Relaxed structures: amorphous Ge45Te50Se5

A learned potential made each cell by melting and quenching, and DFT then relaxed it at 0 K.

A cell of the glass, with its volume free (45 Ge, 5 Se and 50 Te atoms), relaxed in r2SCAN+rVV10:
100
Lattice="14.5188 0 0 0 14.5188 0 0 0 14.5188" pbc="T T T"
Te 13.87 2.367 0.013
Ge 4.303 1.199 0.162
Se 8.773 7.111 0.152
Ge 2.405 8.153 0.384
Te 6.799 3.863 0.671
Te 10.604 3.807 0.753
Ge 6.666 8.186 0.938
Ge 10.158 9.187 0.948
Se 3.093 2.906 1.366
Ge 13.589 5.843 1.83
Ge 4.67 4.922 2.025
Ge 8.774 5.305 1.98
Te 5.431 14.226 2.044
Ge 7.686 1.418 2.055
Te 7.953 10.488 2.134
Te 1.592 13.537 2.098
Te 3.677 10.026 2.155
Te 14.075 10.486 2.259
Te 1.471 6.714 2.501
Ge 10.274 12.711 2.639
Ge 10.141 2.069 2.664
Te 12.212 0.105 3.08
Te 11.469 7.081 3.081
Te 13.632 3.735 3.366
Te 6.684 6.963 3.498
Ge 1.782 1.87 3.668
Ge 14.074 12.758 3.652
Ge 12.478 9.332 3.988
Ge 1.716 9.412 4.035
Ge 5.029 8.88 4.125
Ge 4.241 1.022 4.176
Te 8.373 13.862 4.238
Te 6.141 2.897 4.316
Ge 8.58 9.285 4.492
Te 9.839 3.472 4.91
Te 10.815 11.164 4.879
Te 2.71 4.056 5.201
Ge 0.276 5.39 5.22
Te 6.451 10.929 5.268
Ge 12.595 1.712 5.643
Te 2.656 11.685 5.57
Te 3.412 7.735 5.817
Ge 9.104 1.171 6.018
Te 14.009 8.767 6.03
Ge 0.123 12.414 6.123
Te 0.516 0.548 6.207
Te 4.892 14.444 6.548
Ge 6.703 1.802 6.624
Se 11.065 0.162 7.079
Te 6.606 7.451 7.202
Te 13.638 4.043 7.414
Ge 1.764 3.532 7.614
Se 10.818 6.662 7.603
Ge 5.594 9.883 7.569
Ge 3.011 9.881 7.717
Ge 12.122 8.671 7.906
Ge 8.937 7.926 8.34
Te 6.3 3.604 8.421
Ge 0.524 11.243 8.544
Te 10.039 10.294 8.603
Ge 2.219 1.295 8.755
Te 2.542 5.723 8.792
Te 10.307 3.328 9.39
Te 2.983 12.435 9.436
Ge 11.809 1.034 9.503
Te 7.056 11.02 9.49
Ge 8.017 1.123 9.715
Ge 4.413 2.26 9.775
Te 14.027 8.401 9.794
Se 13.523 12.732 9.756
Ge 0.214 5.322 10.153
Te 0.599 2.512 10.605
Te 8.076 6.943 10.674
Te 3.948 8.447 10.724
Te 9.987 13.96 10.812
Te 5.647 0.135 10.884
Ge 6.457 8.984 11.067
Ge 12.226 9.394 11.456
Ge 3.394 10.911 11.496
Te 8.463 2.99 11.636
Te 4.478 3.916 11.841
Ge 13.526 11.563 11.819
Te 11.894 4.75 11.935
Ge 12.589 2.096 12.182
Ge 10.256 7.914 12.263
Te 1.314 5.997 12.769
Ge 10.126 1.17 12.929
Ge 1.974 3.165 12.944
Te 1.229 10.577 12.883
Te 2.572 0.001 12.977
Ge 6.126 1.915 12.975
Te 9.332 10.436 13.002
Te 5.148 11.774 13.318
Ge 6.777 9.748 13.374
Te 12.697 13.181 13.734
Ge 13.411 5.886 13.793
Te 12.834 8.484 13.948
Te 4.603 6.627 14.338
Te 8.254 14.395 14.361
Ge 0.382 14.457 14.475

A cell of the glass, with its volume free (45 Ge, 5 Se and 50 Te atoms), relaxed in r2SCAN+rVV10:
100
Lattice="14.5139 0 0 0 14.5139 0 0 0 14.5139" pbc="T T T"
Te 6.152 4.238 0.036
Te 13.76 4.959 0.176
Ge 13.719 13.757 0.245
Ge 12.129 2.868 0.325
Ge 13.253 7.9 0.545
Ge 9.601 9.71 0.544
Te 1.669 13.181 0.833
Se 9.123 1.341 0.87
Ge 5.862 8.098 1.159
Te 2.507 2.782 1.257
Se 13.796 10.322 1.842
Ge 5.012 1.765 1.879
Te 4.661 10.413 1.913
Te 7.924 12.958 2.121
Te 9.441 4.953 2.225
Ge 7.695 2.829 2.277
Ge 10.94 1.97 2.452
Te 1.732 7.01 2.484
Te 12.427 14.008 2.505
Ge 14.189 5.366 2.715
Ge 11.706 11.254 2.94
Ge 1.345 1.36 3.171
Te 8.718 8.944 3.154
Ge 6.892 10.859 3.244
Se 4.379 14.266 3.341
Ge 7.115 6.439 3.387
Te 12.223 6.99 3.54
Ge 14.417 8.66 3.551
Te 5.064 4.144 3.983
Te 14.215 3.218 4.115
Ge 0.831 12.399 4.237
Se 2.289 10.409 4.563
Te 8.581 1.814 4.701
Ge 6.684 14.125 4.681
Ge 3.156 1.043 5.115
Te 5.054 8.013 5.079
Te 12.962 11.327 5.416
Te 5.747 11.376 5.593
Te 9.529 12.624 5.583
Te 8.644 5.969 5.697
Ge 3.916 5.745 5.867
Ge 0.547 9.388 5.899
Ge 6.874 3.546 6.086
Te 11.368 3.659 6.105
Te 1.452 6.653 6.254
Te 1.786 13.691 6.54
Te 12.285 7.856 6.59
Te 12.692 0.316 6.666
Te 5.294 1.127 6.827
Ge 6.759 7.288 6.948
Ge 7.829 11.427 7.183
Ge 10.111 14.418 7.565
Te 1.476 3.086 7.693
Ge 12.512 5.458 7.676
Ge 9.377 3.719 7.941
Ge 4.185 13.235 8.02
Te 5.219 5.492 8.169
Ge 0.189 10.489 8.343
Ge 13.337 12.773 8.334
Te 8.019 9.069 8.444
Ge 0.438 5.403 8.627
Te 4.03 10.327 8.628
Ge 13.494 1.868 8.813
Ge 3.823 2.598 9.189
Te 12.815 8.913 9.204
Te 7.131 13.067 9.182
Te 10.89 12.388 9.341
Te 10.443 5.954 9.39
Te 10.783 2.064 9.775
Te 3.181 0.109 10.21
Te 2.48 7.224 10.173
Se 14.134 14.275 10.162
Ge 1.903 9.951 10.274
Te 6.841 2.31 10.53
Ge 5.347 10.3 10.942
Ge 7.894 11.113 10.93
Te 6.817 6.312 11.044
Ge 11.39 4.236 11.165
Te 14.027 4.412 11.166
Ge 5.675 0.013 11.261
Ge 11.902 14.116 11.421
Ge 4.766 7.88 11.499
Te 3.135 3.697 11.673
Ge 5.662 4.091 12.01
Te 3.263 11.292 12.348
Ge 1.284 6.301 12.501
Te 0.095 8.738 12.747
Te 8.526 13.119 12.781
Ge 10.188 11.037 12.876
Te 12.772 11.952 13.007
Te 9.973 3.314 13.25
Te 13.76 1.423 13.309
Te 7.354 9.198 13.712
Ge 2.488 0.794 13.789
Te 3.836 7.32 13.919
Te 10.868 7.674 13.879
Te 5.212 0.237 13.99
Ge 8.65 5.605 14.217
Ge 2.227 9.584 14.299
Ge 6.373 12.116 14.496

A cell of the glass, with its volume free (45 Ge, 5 Se and 50 Te atoms), relaxed in r2SCAN+rVV10:
100
Lattice="14.3902 0 0 0 14.3902 0 0 0 14.3902" pbc="T T T"
Ge 14.188 7.093 0.095
Ge 12.695 13.712 0.095
Ge 0.711 10.725 0.228
Ge 9.709 2.523 0.343
Ge 5.642 12.911 0.646
Ge 3.458 2.55 0.909
Ge 3.437 7.384 0.852
Te 12.801 9.107 1.084
Te 10.658 11.869 1.235
Te 7.849 0.749 1.411
Ge 13.701 3.422 1.372
Ge 1.739 0.702 1.489
Te 11.722 1.614 2.028
Ge 10.568 6.29 2.08
Te 6.7 10.809 2.139
Te 1.133 6.24 2.253
Te 0.144 12.678 2.345
Te 2.97 9.903 2.47
Se 5.056 3.021 2.658
Te 8.652 4.41 2.657
Te 5.398 6.753 2.667
Te 4.074 13.84 2.897
Te 1.078 2.478 3.428
Te 9.765 8.545 3.598
Ge 10.655 3.251 3.848
Ge 3.666 4.898 3.81
Te 12.493 5.157 3.775
Ge 1.032 8.494 3.764
Ge 12.59 8.418 4.031
Ge 13.207 11.005 4.034
Ge 2.368 12.117 4.102
Ge 4.665 8.684 4.512
Ge 6.162 12.49 4.681
Se 11.669 12.789 4.665
Ge 4.137 1.528 4.966
Te 9.803 1.225 5.402
Ge 14.014 1.26 5.435
Te 2.586 7.393 5.722
Ge 8.663 8.799 5.966
Te 8.524 11.446 6.106
Te 6.553 7.309 6.241
Te 4.603 4.001 6.291
Te 4.421 11.141 6.27
Te 5.966 0.155 6.436
Te 2.025 0.341 6.389
Te 0.316 11.222 6.371
Te 12.617 7.462 6.699
Ge 7.731 2.416 6.834
Te 0.058 3.743 6.763
Ge 12.382 12.399 6.868
Te 9.216 4.943 7.043
Ge 11.064 2.151 7.65
Ge 10.513 8.645 7.665
Ge 0.362 8.828 7.91
Ge 2.69 4.977 8.138
Ge 4.667 8.739 8.093
Te 12.72 0.044 8.427
Ge 11.248 10.849 8.395
Ge 7.459 11.943 8.569
Ge 3.131 12.705 8.606
Te 8.941 0.99 8.893
Ge 0.82 1.618 8.882
Ge 13.07 4.504 8.93
Ge 10.641 5.132 9.18
Te 6.85 9.507 9.497
Ge 7.034 6.063 9.688
Te 2.832 10.177 9.706
Te 4.346 6.584 9.817
Te 13.404 10.312 9.807
Te 6.358 3.399 9.876
Te 0.201 6.379 10.019
Te 2.729 3.089 10.127
Te 10.303 7.596 10.053
Te 5.354 13.585 10.106
Te 9.698 11.859 10.169
Se 13.257 2.627 10.455
Te 1.26 13.83 10.596
Ge 8.262 2.115 11.289
Ge 5.037 10.851 11.286
Te 9.882 4.24 11.535
Ge 12.898 8.052 11.451
Ge 0.499 3.92 12.026
Ge 3.505 14.083 11.953
Ge 4.872 3.821 12.18
Ge 7.139 6.572 12.303
Te 10.746 0.457 12.754
Te 1.283 8.37 12.777
Te 7.427 11.969 12.795
Se 13.582 11.94 12.897
Te 5.183 8.466 13.016
Te 5.074 1.396 13.393
Ge 11.565 10.475 13.372
Te 12.604 5.305 13.474
Te 3.34 12.019 13.589
Te 0.176 1.59 13.688
Se 6.663 4.661 13.663
Te 9.021 7.773 13.842
Te 2.9 4.834 13.949
Ge 7.226 9.669 14.226
Ge 9.126 13.466 14.265

A cell of the glass, with its volume free (45 Ge, 5 Se and 50 Te atoms), relaxed in r2SCAN+rVV10:
100
Lattice="14.4524 0 0 0 14.4524 0 0 0 14.4524" pbc="T T T"
Ge 3.851 14.245 0.047
Te 11.798 6.109 0.217
Ge 2.919 11.919 0.302
Ge 11.151 12.018 0.442
Te 0.569 7.946 0.735
Se 12.117 9.952 1.147
Te 4.463 6.285 1.287
Te 8.465 8.434 1.39
Te 7.966 4.338 1.543
Te 4.509 10.128 1.461
Te 0.677 1.138 1.65
Ge 1.526 3.584 1.823
Ge 9.826 6.213 1.877
Te 0.847 11.888 1.902
Ge 9.687 0.855 2.479
Te 11.492 2.745 2.49
Te 4.702 14.233 2.579
Ge 1.65 9.386 2.8
Te 11.128 13.117 2.835
Se 3.684 2.998 3.032
Ge 5.147 11.76 3.38
Te 0.112 5.279 3.481
Te 7.727 11.788 3.477
Ge 2.362 0.77 3.783
Ge 2.487 6.649 3.938
Te 7.581 1.278 4.035
Te 13.624 9.548 4.249
Te 10.666 6.342 4.417
Te 6.185 7.398 4.558
Ge 10.866 3.769 4.81
Ge 3.224 4.433 4.991
Ge 8.507 3.269 5.405
Ge 13.799 7.131 5.489
Te 9.983 9.564 5.512
Te 3.98 10.704 5.507
Te 0.008 13.392 5.457
Ge 11.738 11.794 5.637
Ge 7.043 5.28 5.874
Te 1.398 2.798 6.015
Ge 7.467 12.847 5.982
Se 1.772 7.6 6.152
Ge 0.697 10.805 6.278
Te 4.502 0.42 6.58
Te 9.947 13.678 6.598
Te 12.174 2.632 6.783
Ge 7.934 10.497 6.942
Ge 6.507 8.394 6.972
Te 4.905 4.333 7.081
Ge 14.065 4.418 7.308
Ge 4.199 12.443 7.48
Ge 0.895 14.267 7.791
Te 8.595 2.576 7.915
Te 8.168 6.508 7.913
Ge 11.177 8.867 7.858
Te 12.909 10.925 8.014
Ge 12.978 6.883 8.058
Ge 2.66 1.66 8.169
Ge 2.615 6.448 8.272
Te 4.384 8.591 8.594
Ge 7.084 0.069 8.713
Te 1.985 12.106 8.841
Te 13.175 0.01 9.315
Te 9.158 10.159 9.29
Ge 10.625 12.568 9.295
Te 5.937 11.94 9.423
Ge 6.636 3.688 9.513
Te 11.365 5.474 9.627
Te 0.522 7.742 9.59
Te 0.653 3.909 9.825
Se 5.505 1.479 10.185
Ge 10.554 2.368 10.333
Ge 6.693 7.751 10.457
Te 9.054 14.288 10.764
Ge 14.288 1.666 10.981
Ge 3.875 13.043 11.127
Te 4.997 5.685 11.344
Ge 13.27 5.245 11.557
Ge 11.384 11.457 11.608
Te 8.577 3.767 11.711
Ge 3.382 7.969 11.733
Te 12.615 9.088 11.818
Se 8.974 7.439 11.88
Ge 3.268 3.031 12.055
Ge 6.87 1.268 12.342
Te 1.816 0.653 12.394
Te 2.348 10.954 12.376
Te 12.411 2.67 12.543
Te 5.65 9.231 12.608
Te 5.891 13.197 13.12
Te 12.825 13.123 13.179
Te 9.227 11.165 13.311
Te 1.445 4.496 13.631
Ge 7.391 7.463 13.611
Ge 10.71 8.596 13.801
Ge 6.138 5.277 13.907
Ge 14.118 10.409 13.932
Te 5.159 2.65 14.046
Ge 2.656 6.897 13.961
Ge 9.831 3.292 14.227
Te 9.019 0.692 14.445

A cell of the glass, with its volume free (45 Ge, 5 Se and 50 Te atoms), relaxed in r2SCAN+rVV10:
100
Lattice="14.4766 0 0 0 14.4766 0 0 0 14.4766" pbc="T T T"
Te 12.744 8.749 0.043
Se 6.288 5.325 0.156
Ge 11.297 5.398 0.209
Te 2.091 6.551 0.192
Ge 1.98 3.928 0.343
Ge 12.639 1.769 0.948
Te 3.303 14.328 0.989
Ge 4.886 2.14 1.17
Te 10.237 3.045 1.335
Ge 4.617 9.104 1.255
Te 2.148 10.164 1.595
Te 9.138 10.122 1.699
Ge 7.482 6.178 2.044
Te 9.961 7 1.964
Ge 11.732 10.217 1.956
Te 13.504 5.232 2.077
Te 8.786 12.884 2.101
Ge 0.368 8.064 2.293
Ge 12.201 12.612 2.301
Te 0.321 12.573 2.541
Te 2.517 3.206 2.809
Ge 3.973 5.722 3.073
Te 6.054 8.047 3.235
Te 7.947 3.927 3.265
Te 13.519 1.434 3.378
Ge 4.314 13.72 3.404
Te 6.15 1.063 3.7
Ge 11.937 3.675 3.668
Te 5.323 11.439 4.037
Te 12.926 9.282 4.127
Ge 0.722 4.859 4.509
Te 2.131 7.153 4.54
Ge 11.371 13.318 4.609
Ge 9.97 5.199 4.822
Ge 0.356 11.188 4.872
Te 9.886 0.973 4.964
Ge 7.788 13.563 5.019
Te 5.437 4.834 5.286
Te 2.579 14.051 5.301
Ge 4.25 2.37 5.422
Te 9.012 7.684 5.44
Te 9.776 11.409 5.588
Te 12.881 5.438 5.856
Te 13.349 13.067 6.324
Ge 4.153 12.102 6.437
Te 1.957 3.426 6.55
Ge 3.467 5.73 7.003
Te 5.091 8.472 7.168
Te 9.593 4.187 7.425
Te 6.296 13.599 7.485
Ge 5.166 1.494 7.594
Ge 8.865 6.654 7.797
Te 12.584 8.91 7.778
Ge 11.197 11.748 7.943
Te 13.495 2.356 8.298
Te 1.649 10.86 8.311
Ge 7.06 2.91 8.399
Te 9.961 0.007 8.49
Ge 12.814 5.038 8.558
Ge 6.565 6.999 8.728
Te 0.859 6.124 8.836
Te 5.175 4.754 9.143
Ge 10.415 8.139 9.098
Te 2.862 0.726 9.202
Ge 3.278 8.817 9.341
Te 9.01 10.34 9.472
Ge 14.095 9.814 9.783
Ge 12.261 0.543 9.947
Ge 1.041 2.604 10.058
Ge 0.954 12.899 10.115
Te 5.163 10.498 10.457
Ge 9.088 0.225 10.934
Te 6.868 1.752 10.881
Se 8.438 5.251 10.899
Ge 6.356 8.161 10.948
Ge 1.525 4.937 11.117
Te 12.858 11.689 11.14
Se 11.411 7.653 11.204
Te 0.838 8.59 11.732
Se 4.483 6.917 11.81
Te 10.884 1.922 11.916
Ge 3.33 0.537 12.033
Ge 10.167 10.22 11.978
Te 0.496 1.027 12.194
Te 13.447 4.719 12.232
Te 2.293 12.353 12.402
Ge 8.397 3.424 12.484
Te 8.498 12.659 12.467
Ge 9.691 6.483 12.583
Ge 3.782 10.107 12.765
Te 7.978 8.583 12.982
Te 3.881 3.191 13.206
Ge 14.436 10.657 13.364
Ge 5.337 13.815 13.617
Ge 14.323 2.986 13.971
Ge 4.668 7.088 14.189
Se 6.848 1.073 14.419
Te 5.825 11.103 14.438
Te 12.237 13.772 14.421
Ge 9.401 14.43 14.415
